Relaxed point defects in ZnAl2O4 (Fd-3m)

Each is one defect in a periodic cell, named by the atoms that it adds and removes. Nearby atoms may have rearranged, and its site needn't be the most stable one. Unless it was free, the lattice is the bulk crystal's, which may come from another functional.

One interstitial Ag atom (AgAl24O48Zn12, charge +3, atomic moments summing to 1.9 μB), loosely relaxed in r2SCAN:
85
Lattice="-8.0787 -4.0394 4.0394 -4.0394 4.0394 8.0787 -4.0394 8.0787 -4.0394" pbc="T T T"
Al -4.022 6.085 -2.027
O -5.967 6.202 -1.909
O -9.971 3.968 -0.103
O -4.14 6.206 -0.123
O -5.967 7.954 -0.122
Al -2.044 2.042 -0.015
Al -8.076 4.005 0.033
Al -5.977 6.009 0.006
O -3.953 1.907 0.109
O -6.176 4.168 0.123
O -7.928 5.972 0.101
Zn -7.073 0.999 1.027
Zn -11.106 5.109 0.983
Zn -6.478 8.729 1.569
Al -1.947 0.045 1.942
O -3.901 0.099 1.885
O -10.214 1.923 1.907
O -2.172 1.911 1.897
O -7.971 4.169 1.909
O -6.184 5.984 1.901
Al -10.107 0.019 2.024
Al -4.069 2.112 1.96
Al -6.069 4.052 2.03
O -8.224 -0.102 2.135
O -5.97 2.157 2.131
O -12.225 3.955 2.13
O -4.175 3.959 2.148
Al -8.093 6.006 2.089
O -9.975 6.199 2.136
O -8.18 7.949 2.116
Zn -4.508 -1.761 2.288
Zn -9.104 3.036 3.036
Zn -5.01 7.04 3.075
O -8.232 -1.887 3.927
O -10.027 -0.105 3.922
O -4.228 2.127 3.887
O -5.967 3.951 3.928
O -8.185 6.197 3.939
O -9.943 7.953 3.904
Al -8.151 0.002 4.03
Ag -4.203 0.044 3.986
Al -6.165 2.104 4.046
Al -12.06 4.068 4.014
Al -10.09 6.056 4.043
Al -4.065 4.06 4.062
Al -8.072 8.094 4.098
O -6.181 8.231 4.107
O -6.245 0.182 4.217
O -8.014 1.909 4.163
O -10.207 4.172 4.162
O -12 5.972 4.162
O -7.962 9.999 4.154
Zn -11 9.054 4.956
Zn -11.11 1.021 5.051
Zn -7.076 5.062 5.074
O -12.059 4.19 5.928
O -10.21 5.968 5.943
O -8.019 0.119 5.957
O -6.227 1.913 5.973
O -3.967 4.153 5.951
O -7.972 8.223 5.954
Al -6.165 0.012 6.11
Al -8.126 2.024 6.061
Al -10.117 4.054 6.062
Al -12.064 6.126 6.072
O -10.013 2.149 6.179
O -8.217 3.921 6.158
O -5.974 6.2 6.171
O -13.954 6.269 6.228
O -12.224 8.083 6.182
Zn -9.139 -1.02 7.089
Zn -5.065 3.018 7.06
Zn -9.087 7.086 7.068
Al -10.172 2.017 8.04
O -8.228 2.145 8.028
O -10.003 3.93 7.954
Al -8.106 4.075 8
O -12.208 6.201 7.968
Al -14.118 6.12 8.131
O -10.253 0.109 8.193
O -12.034 1.899 8.209
O -6.205 4.164 8.169
O -10.289 1.889 9.95
Al -10.172 0.004 10.096
Al -12.159 2.035 10.113

One interstitial Ag atom (AgAl24O48Zn12, charge -1), loosely relaxed in r2SCAN:
85
Lattice="-8.0787 -4.0394 4.0394 -4.0394 4.0394 8.0787 -4.0394 8.0787 -4.0394" pbc="T T T"
Al -4.028 6.049 -2.075
O -5.911 6.135 -1.962
O -4.102 6.15 -0.177
O -5.838 7.867 -0.242
Al -2.074 1.93 -0.073
O -9.936 3.982 -0.07
Al -8.039 4.073 0.014
Al -6.002 6.004 -0.036
O -3.961 1.872 0.111
O -6.142 4.117 0.09
O -7.906 5.952 0.132
Zn -11.12 5.114 0.973
Zn -7.113 1.011 1.086
Zn -6.36 9.008 1.092
O -2.051 1.81 1.751
Al -1.995 -0.051 1.923
O -3.913 0.091 1.901
O -10.226 1.924 1.909
O -7.914 4.155 1.923
O -6.022 5.825 1.862
Al -3.946 1.993 2.045
Al -5.992 3.997 2.008
Al -7.971 6.055 2.039
O -8.284 -0.122 2.142
O -12.186 3.907 2.061
O -4.14 3.901 2.114
O -9.962 6.215 2.125
O -5.924 2.105 2.198
O -7.479 7.76 2.31
Zn -9.164 3.115 2.966
Zn -5.097 7.059 3.042
Zn -5.078 -0.91 3.151
O -3.377 2.31 3.749
O -8.293 -1.95 3.894
O -10.124 -0.169 3.887
O -5.92 3.861 3.941
O -9.973 7.972 3.87
Al -8.31 -0.041 4.044
Al -6.392 2.036 4.032
Al -12.069 4.022 3.957
Al -10.088 6.076 4.029
O -8.215 6.123 3.956
Al -7.995 8.063 4.007
O -6.549 0.019 4.105
Al -3.953 4.017 4.056
O -12.022 5.967 4.14
O -7.924 9.973 4.123
O -8.217 1.912 4.153
O -10.241 4.187 4.153
O -6.06 8.245 4.238
Zn -11.124 9.129 4.978
Zn -11.149 1.003 5.05
Ag -4.563 1.019 5.058
Zn -7.097 4.971 5.053
O -12.073 4.206 5.919
O -10.232 5.976 5.93
O -7.97 8.182 5.897
O -8.235 0.095 5.969
O -6.564 1.977 6.039
O -3.904 4.161 5.965
Al -6.093 8.067 6.05
Al -6.405 -0.027 6.084
Al -8.327 2.035 6.091
Al -10.185 4.084 6.083
O -5.996 6.14 6.14
Al -12.063 6.153 6.086
O -10.145 2.193 6.215
O -8.33 3.961 6.178
O -12.18 8.041 6.198
O -13.91 6.309 6.265
Zn -5.081 2.921 6.958
Zn -9.057 7.057 7.044
Zn -9.323 -1.084 7.146
O -8.305 2.177 8.001
O -10.06 3.972 7.987
O -12.179 6.225 8.005
Al -8.131 4.034 8.081
O -6.221 4.067 8.109
Al -14.092 6.097 8.118
O -12.041 1.906 8.223
Al -10.165 2.098 8.16
O -10.13 0.274 8.279
Al -10.068 0.103 10.147
Al -12.159 2.015 10.108
O -10.252 1.992 10.068

One interstitial Ag atom (AgAl24O48Zn12, atomic moments summing to 0.8 μB), loosely relaxed in r2SCAN:
85
Lattice="-8.0787 -4.0394 4.0394 -4.0394 4.0394 8.0787 -4.0394 8.0787 -4.0394" pbc="T T T"
Al -3.996 6.089 -2.019
O -5.848 6.204 -1.894
O -9.968 3.923 -0.097
O -4.119 6.197 -0.105
O -5.914 7.981 -0.113
Al -2.027 2.046 -0.004
Al -8.042 3.975 0.049
Al -5.994 6.028 0.023
O -3.916 1.953 0.092
O -6.119 4.115 0.151
O -7.865 5.807 0.186
Zn -11.086 5.105 0.972
Zn -7.042 0.992 1.07
Zn -6.98 9.155 1.072
O -3.842 0.192 1.773
O -10.204 1.918 1.909
O -2.125 1.939 1.903
O -7.942 4.127 1.949
O -6.143 5.943 1.931
Al -10.104 0.014 2.02
Al -1.958 0.039 1.977
Al -4.03 2.067 2.007
Al -6.047 4.04 2.045
O -12.191 3.965 2.128
Al -8.057 6.037 2.059
O -9.971 6.2 2.137
Zn -4.424 -1.867 2.162
O -8.229 -0.088 2.155
O -5.936 2.142 2.18
O -4.155 3.942 2.161
O -8.174 7.984 2.168
Zn -9.126 3.062 3.036
Zn -5.045 7.094 3.038
Ag -4.523 -0.264 3.784
O -8.226 -1.869 3.939
O -10.026 -0.091 3.927
O -5.96 3.943 3.947
O -8.187 6.178 3.935
O -9.955 7.948 3.913
O -4.158 2.175 3.962
Al -12.107 4.065 4.036
Al -10.094 6.06 4.041
Al -8.054 8.091 4.042
Al -8.172 0.044 4.073
Al -6.148 2.079 4.083
Al -4.065 4.056 4.068
O -8.059 1.978 4.197
O -10.224 4.183 4.162
O -12.003 5.964 4.165
O -6.165 8.208 4.16
O -7.944 9.998 4.155
O -6.416 0.242 4.273
Zn -10.985 9.052 4.997
Zn -11.123 1.019 5.07
Zn -7.067 5.07 5.067
O -12.011 4.173 5.946
O -10.211 5.961 5.943
O -7.955 8.214 5.933
O -8.056 0.158 6.014
O -6.221 1.948 5.995
O -3.952 4.161 5.964
Al -6.145 0.031 6.099
Al -8.131 2.048 6.067
Al -10.116 4.065 6.065
Al -12.101 6.057 6.075
O -10.036 2.17 6.181
O -8.22 3.962 6.164
O -14 6.192 6.214
O -5.956 6.2 6.175
O -12.234 7.927 6.197
Zn -9.073 7.085 7.045
Zn -9.124 -1 7.112
Zn -5.048 3.03 7.083
O -8.234 2.172 7.935
Al -10.168 2.036 8.05
O -9.999 3.949 7.961
Al -8.071 4.097 8.022
O -12.213 6.151 7.994
Al -14.12 6.066 8.105
O -10.25 0.121 8.211
O -12.044 1.914 8.201
O -6.145 4.197 8.154
O -10.304 1.886 9.959
Al -10.147 -0.017 10.115
Al -12.144 2.048 10.123

One interstitial Ag atom (AgAl52O104Zn26, charge +1), relaxed in r2SCAN:
183
Lattice="12.1181 4.0394 0 4.0394 0 12.1181 0 -12.1181 4.0394" pbc="T T T"
Al 6.06 2.017 0.001
Zn 9.073 1.008 1.013
O 1.898 -2.12 1.901
O 9.989 -2.139 1.925
O 4.154 0.113 1.901
O 12.232 0.124 1.912
Al 2.019 -4.032 2.023
Al 8.082 -2.02 2.039
Al 6.067 -0.003 2.028
Al 12.118 2.013 2.011
O 3.921 -4.148 2.135
O 6.181 -1.903 2.146
O 7.969 -0.117 2.148
O 10.219 2.136 2.133
Zn 7.046 -5.044 3.026
Zn 3.053 -1.035 3.028
Zn 11.104 -0.992 3.03
O 6.16 -8.2 3.919
O 3.931 -5.936 3.919
O 10.223 -4.165 3.922
O 2.138 -4.147 3.921
O 7.972 -1.911 3.941
O 6.178 -0.119 3.93
O 12.007 2.125 3.912
Al 8.051 -8.081 4.039
Al 10.03 -6.071 3.999
Al 2.036 -6.043 4.023
O 12.004 -5.963 3.983
Al 4.043 -4.035 4.038
Al 12.141 -3.999 3.974
Al 6.065 -2.024 4.048
Al 8.08 -0.004 4.048
Al 10.09 2.016 4.044
O 9.955 -7.978 4.144
O 1.946 -7.943 4.109
O 12.244 -2.112 4.141
O 4.151 -10.222 4.158
O 8.16 -6.176 4.154
O 5.939 -3.924 4.157
O 4.161 -2.139 4.16
O 1.941 0.065 4.18
O 9.984 0.119 4.162
O 8.194 1.905 4.154
Zn 1.161 -11.216 4.946
Zn 5.055 -7.065 5.036
Zn 9.098 -3.051 5.08
Zn 5.059 0.998 5.058
Zn 13.142 1.005 5.055
O 12.324 -3.943 5.814
O 5.947 -10.218 5.947
O 8.158 -7.967 5.946
O 1.912 -6.162 5.938
O 9.934 -6.216 5.907
O 4.144 -3.924 5.942
O 5.933 -2.137 5.944
O 8.195 0.124 5.944
O 9.983 1.909 5.942
Al 2.084 -8.049 6.013
Al 12.127 -1.977 6.04
Al 4.062 -10.109 6.055
Al 10.027 -8.124 6.053
Al 8.054 -6.043 6.079
Al 6.041 -4.041 6.057
Al 4.039 -2.023 6.065
Al 2.032 -0.017 6.079
Al 10.095 0.01 6.063
O 2.109 -9.995 6.168
O 3.936 -8.208 6.17
O 12.003 -8.137 6.163
O 6.153 -5.945 6.18
Zn 11.757 -5.898 6.232
O 7.931 -4.147 6.187
O 2.137 -1.913 6.189
O 10.223 -1.906 6.196
O 3.929 -0.117 6.184
O 12.002 -0.099 6.177
Zn 7.035 -0.982 7.043
Zn 7.054 -9.093 7.083
Zn 3.035 -5.039 7.083
Ag 11.631 -4.26 7.854
O 3.935 -9.995 7.956
O 2.147 -8.205 7.959
O 10.218 -8.2 7.96
O 7.928 -5.937 7.976
O 6.123 -4.157 7.967
O 3.923 -1.898 7.971
O 12.019 -1.865 7.983
O 10.208 -0.094 7.966
Al 2.082 -10.15 8.113
Al 4.046 -8.081 8.088
Al 12.137 -8.149 8.127
Al 6.04 -6.064 8.082
Al 7.978 -4.008 8.111
Al 10.003 -1.958 8.112
Al 4.039 0.002 8.083
Al 12.121 0.016 8.092
Al 14.142 2.018 8.09
O 5.931 -7.967 8.2
O 12.32 -6.306 8.182
O 4.139 -6.18 8.208
O 8.103 -2.065 8.225
O 5.933 0.132 8.191
O 14.03 0.119 8.212
O 12.236 1.906 8.204
O 9.736 -3.805 8.316
Zn 9.091 -7.043 9.077
Zn 5.034 -3.016 9.105
Zn 9.081 1.026 9.092
Zn 13.237 -2.952 9.165
O 4.146 -7.963 9.99
O 12.24 -7.981 10.012
O 5.934 -6.181 9.989
O 14.029 -6.184 10
O 9.951 -2.091 10.026
O 4.16 0.12 9.995
O 12.242 0.122 9.997
O 14.022 1.914 9.992
Al 8.077 -10.089 10.097
Al 6.058 -8.079 10.1
Al 4.056 -6.05 10.12
Al 12.125 -6.079 10.144
O 8.102 -3.892 10.051
Al 8.046 -2.002 10.115
Al 6.071 -0.005 10.071
Al 14.147 0.026 10.12
Al 12.116 2.023 10.106
O 6.172 -9.979 10.213
O 7.965 -8.186 10.207
O 10.221 -5.921 10.212
O 3.93 -4.144 10.236
Al 10.002 -4.006 10.16
O 6.154 -1.896 10.22
O 7.967 -0.102 10.214
O 10.212 2.135 10.216
O 12.021 -4.138 10.254
O 14.286 -1.868 10.262
Zn 3.032 -9.081 11.125
Zn 11.097 -9.102 11.125
Zn 7.035 -5.068 11.134
Zn 11.122 -1.001 11.121
Zn 15.148 3.032 11.109
O 7.96 -9.976 12
O 6.174 -8.193 12.002
O 14.257 -8.196 12.014
O 3.931 -5.937 12.026
O 12.001 -5.943 12.021
O 10.207 -4.152 12.024
O 7.965 -1.904 12.015
O 6.226 -0.159 11.958
O 14.259 -0.103 12.025
O 11.995 2.136 12.008
Al 6.056 -10.09 12.117
Al 8.081 -8.073 12.109
Al 10.095 -6.058 12.125
Al 4.038 -4.033 12.133
Al 12.117 -4.03 12.138
Al 6.068 -2.044 12.111
Al 8.115 -0.014 12.108
O 4.152 -10.211 12.239
O 9.984 -7.959 12.229
O 8.194 -6.174 12.231
O 5.932 -3.922 12.249
O 14.027 -3.918 12.249
O 4.157 -2.118 12.242
Al 14.147 -2.007 12.154
O 9.995 0.119 12.244
O 12.243 -2.127 12.252
Zn 5.062 -7.068 13.129
Zn 13.124 -7.082 13.13
Zn 9.087 -3.016 13.143
O 5.939 -10.217 14.033
O 8.198 -7.959 14.01
O 9.979 -6.175 14.021
O 12.235 -3.926 14.034
Al 4.041 -10.111 14.129
Al 10.094 -8.079 14.132
Al 8.081 -6.053 14.132
Al 14.133 -4.04 14.142
O 3.932 -8.212 14.248
O 6.178 -5.933 14.246
O 11.994 -8.194 14.256
O 14.26 -5.952 14.256
Zn 7.096 -9.092 15.123

One interstitial Ag atom (AgAl52O104Zn26, charge +2, atomic moments summing to 0.9 μB), relaxed in r2SCAN:
183
Lattice="12.1181 4.0394 0 4.0394 0 12.1181 0 -12.1181 4.0394" pbc="T T T"
Al 6.06 2.016 0.004
Zn 9.078 1.008 1.016
O 1.912 -2.125 1.897
O 9.996 -2.141 1.927
O 4.151 0.113 1.902
O 12.248 0.122 1.908
Al 2.031 -4.036 2.021
Al 8.086 -2.02 2.039
Al 6.068 -0.004 2.031
Al 12.129 2.01 2.007
O 3.93 -4.157 2.139
O 6.186 -1.904 2.146
O 7.971 -0.119 2.146
O 10.229 2.131 2.13
Zn 7.051 -5.049 3.026
Zn 3.057 -1.04 3.029
Zn 11.111 -0.985 3.022
O 6.16 -8.204 3.924
O 3.929 -5.947 3.924
O 2.143 -4.153 3.922
O 10.222 -4.169 3.917
O 7.976 -1.911 3.941
O 6.178 -0.119 3.931
O 12.013 2.116 3.908
Al 8.054 -8.088 4.038
Al 10.032 -6.077 3.994
Al 2.037 -6.045 4.019
O 12.005 -5.962 3.987
Al 4.049 -4.041 4.041
Al 12.124 -4.003 3.966
Al 6.069 -2.026 4.049
Al 8.082 -0.007 4.046
Al 10.093 2.009 4.038
O 1.922 -7.955 4.121
O 9.961 -7.98 4.144
O 12.242 -2.118 4.137
O 4.147 -10.223 4.16
O 8.165 -6.183 4.152
O 5.946 -3.928 4.157
O 4.166 -2.143 4.162
O 1.93 0.065 4.177
O 9.989 0.115 4.161
O 8.198 1.9 4.154
Zn 1.161 -11.226 4.935
Zn 5.052 -7.074 5.043
Zn 13.155 1.009 5.049
Zn 9.102 -3.049 5.07
Zn 5.059 0.998 5.056
O 12.273 -3.941 5.838
O 8.164 -7.974 5.945
O 1.901 -6.171 5.939
O 9.938 -6.214 5.911
O 4.153 -3.929 5.943
O 5.945 -2.142 5.948
O 8.203 0.118 5.946
O 9.987 1.908 5.939
O 5.939 -10.218 5.951
Al 2.074 -8.054 6
Al 10.032 -8.131 6.049
Al 12.127 -1.952 6.017
Al 4.057 -10.112 6.055
Al 8.056 -6.06 6.068
Al 6.048 -4.046 6.053
Al 4.048 -2.026 6.065
Al 2.037 -0.028 6.082
Al 10.1 0.018 6.058
O 2.088 -9.994 6.174
O 3.913 -8.204 6.187
O 12.008 -8.137 6.164
O 6.159 -5.952 6.18
Zn 11.755 -5.909 6.234
O 7.949 -4.158 6.182
O 2.144 -1.916 6.189
O 10.233 -1.904 6.198
O 3.931 -0.119 6.181
O 12.01 -0.094 6.18
Zn 7.055 -0.996 7.046
Zn 7.058 -9.099 7.081
Zn 3.039 -5.04 7.073
Ag 11.752 -4.218 7.912
O 3.913 -9.983 7.964
O 2.057 -8.21 7.956
O 10.221 -8.21 7.957
O 7.948 -5.946 7.97
O 6.143 -4.167 7.963
O 3.931 -1.903 7.969
O 12.02 -1.877 7.982
O 10.22 -0.084 7.966
Al 2.073 -10.174 8.114
Al 12.129 -8.165 8.127
Al 4.05 -8.08 8.092
Al 6.047 -6.072 8.077
Al 8.003 -4.043 8.079
Al 10.032 -1.925 8.105
Al 4.048 -0.005 8.081
Al 12.133 0.031 8.094
Al 14.151 2.017 8.091
O 5.933 -7.971 8.198
O 12.284 -6.306 8.183
O 4.132 -6.187 8.209
O 8.159 -2.116 8.202
O 5.949 0.119 8.187
O 14.035 0.112 8.215
O 12.245 1.908 8.208
O 9.848 -3.836 8.275
Zn 9.096 -7.066 9.079
Zn 5.05 -3.023 9.094
Zn 9.083 1.034 9.095
Zn 13.273 -2.88 9.215
O 4.139 -7.961 9.985
O 12.241 -7.995 10.013
O 5.946 -6.184 9.983
O 14.02 -6.188 9.996
O 8.16 -3.919 10.002
O 9.975 -2.113 10.007
O 4.171 0.112 9.993
O 12.251 0.116 9.996
O 14.028 1.916 9.993
Al 8.08 -10.093 10.094
Al 6.062 -8.086 10.099
Al 4.077 -6.041 10.129
Al 8.068 -2.013 10.106
Al 6.082 -0.014 10.065
Al 14.164 0.043 10.13
Al 12.12 2.022 10.11
O 6.174 -9.983 10.21
O 7.968 -8.191 10.207
Al 12.126 -6.115 10.163
O 10.23 -5.927 10.212
O 3.948 -4.138 10.236
O 12.016 -4.143 10.218
Al 10.028 -4.018 10.19
O 6.184 -1.913 10.205
O 7.983 -0.119 10.201
O 10.215 2.133 10.219
O 14.316 -1.843 10.288
Zn 3.039 -9.092 11.126
Zn 11.095 -9.114 11.132
Zn 7.056 -5.07 11.123
Zn 11.127 -0.998 11.126
Zn 15.156 3.032 11.111
O 7.964 -9.979 11.997
O 6.176 -8.197 11.998
O 14.263 -8.198 12.013
O 3.948 -5.935 12.031
O 12.011 -5.94 12.021
O 10.224 -4.155 12.029
O 7.984 -1.919 12
O 6.238 -0.168 11.95
O 14.273 -0.095 12.033
O 11.996 2.131 12.01
Al 6.064 -10.096 12.114
Al 8.082 -8.077 12.109
Al 10.1 -6.068 12.135
Al 4.055 -4.031 12.132
Al 6.083 -2.051 12.106
Al 8.121 -0.02 12.105
O 4.161 -10.22 12.235
O 9.987 -7.963 12.231
O 8.203 -6.175 12.229
Al 12.128 -4.032 12.153
O 5.955 -3.927 12.24
O 14.03 -3.918 12.238
O 4.175 -2.119 12.236
O 12.252 -2.133 12.245
Al 14.164 -1.997 12.17
O 9.996 0.116 12.244
Zn 5.07 -7.072 13.13
Zn 13.131 -7.095 13.137
Zn 9.092 -3.021 13.154
O 5.947 -10.224 14.029
O 8.197 -7.963 14.011
O 9.984 -6.181 14.023
O 12.242 -3.928 14.035
Al 4.049 -10.118 14.126
Al 10.095 -8.084 14.137
Al 8.086 -6.06 14.135
Al 14.138 -4.045 14.137
O 3.934 -8.218 14.242
O 6.184 -5.94 14.248
O 11.995 -8.197 14.257
O 14.267 -5.957 14.252
Zn 7.092 -9.093 15.123
